Relaxed crystal structures

Zr2Ti2Co2In5 (P2/m), relaxed in r2SCAN:
{"group": "P2/m", "cell": {"a": 7.399, "b": 3.177, "c": 8.99, "beta": 95.58}, "sites": [["Zr", "2m", 0.2954, 0, 0.5649], ["Ti", "2m", 0.3122, 0, 0.1612], ["Co", "2n", 0.4211, 0.5, 0.361], ["In", "1b", 0, 0.5, 0], ["In", "2n", 0.042, 0.5, 0.3272], ["In", "2n", 0.3528, 0.5, 0.8682]]}

Zr2Ti2Co2Al5 (P2/m), relaxed in r2SCAN:
{"group": "P2/m", "cell": {"a": 6.88, "b": 3.073, "c": 8.634, "beta": 95.71}, "sites": [["Zr", "2m", 0.2713, 0, 0.5603], ["Ti", "2m", 0.3201, 0, 0.1445], ["Co", "2n", 0.424, 0.5, 0.3536], ["Al", "1b", 0, 0.5, 0], ["Al", "2n", 0.0481, 0.5, 0.3073], ["Al", "2n", 0.3405, 0.5, 0.8647]]}

Hf2Zr2Co2In5 (P2/m), relaxed in r2SCAN:
{"group": "P2/m", "cell": {"a": 7.515, "b": 3.244, "c": 9.088, "beta": 95.06}, "sites": [["Zr", "2m", 0.2969, 0, 0.5624], ["Hf", "2m", 0.3149, 0, 0.1566], ["Co", "2n", 0.4242, 0.5, 0.3655], ["In", "1b", 0, 0.5, 0], ["In", "2n", 0.0402, 0.5, 0.3309], ["In", "2n", 0.3441, 0.5, 0.8605]]}

Sc2Zr2Co2In5 (P2/m), relaxed in r2SCAN:
{"group": "P2/m", "cell": {"a": 7.441, "b": 3.283, "c": 9.189, "beta": 94.77}, "sites": [["Sc", "2m", 0.3145, 0, 0.1571], ["Zr", "2m", 0.2967, 0, 0.561], ["Co", "2n", 0.4263, 0.5, 0.3673], ["In", "1b", 0, 0.5, 0], ["In", "2n", 0.0439, 0.5, 0.3326], ["In", "2n", 0.3444, 0.5, 0.8574]]}

Zr2Ti2Co2Ga5 (P2/m), relaxed in r2SCAN:
{"group": "P2/m", "cell": {"a": 6.747, "b": 3.081, "c": 8.528, "beta": 95.41}, "sites": [["Zr", "2m", 0.2631, 0, 0.5593], ["Ti", "2m", 0.3241, 0, 0.1384], ["Co", "2n", 0.4271, 0.5, 0.3531], ["Ga", "1b", 0, 0.5, 0], ["Ga", "2n", 0.053, 0.5, 0.3023], ["Ga", "2n", 0.3367, 0.5, 0.8614]]}
